Relaxed crystal structures

Ca3TiN3 (Cmcm), relaxed in r2SCAN:
{"group": "Cmcm", "cell": {"a": 8.8, "b": 10.465, "c": 5.012}, "sites": [["Ca", "8g", 0.273, 0.1141, 0.25], ["Ca", "4c", 0, 0.8964, 0.25], ["Ti", "4c", 0, 0.309, 0.25], ["N", "4c", 0, 0.1268, 0.25], ["N", "8g", 0.2003, 0.3781, 0.25]]}

Fe3TiN4 (I-42m), relaxed in r2SCAN:
{"group": "I-42m", "cell": {"a": 4.476, "c": 8.984}, "sites": [["Ti", "2a", 0, 0, 0], ["Fe", "2b", 0, 0, 0.5], ["Fe", "4d", 0, 0.5, 0.25], ["N", "8i", 0.2502, 0.2502, 0.1238]]}

Fe3TiN4 (I-42m), relaxed in PBEsol:
{"group": "I-42m", "cell": {"a": 4.281, "c": 8.493}, "sites": [["Ti", "2a", 0, 0, 0], ["Fe", "2b", 0, 0, 0.5], ["Fe", "4d", 0, 0.5, 0.25], ["N", "8i", 0.265, 0.265, 0.1329]]}

Ti2V3N5 (C2/m), relaxed in r2SCAN:
{"group": "I2/m", "cell": {"a": 6.603, "b": 4.236, "c": 6.604, "beta": 90.13}, "sites": [["V", "2a", 0, 0, 0], ["V", "4i", 0.4015, 0, 0.8079], ["Ti", "4i", 0.2049, 0, 0.4067], ["N", "2b", 0, 0.5, 0], ["N", "4i", 0.901, 0, 0.3002], ["N", "4i", 0.7051, 0, 0.8976]]}
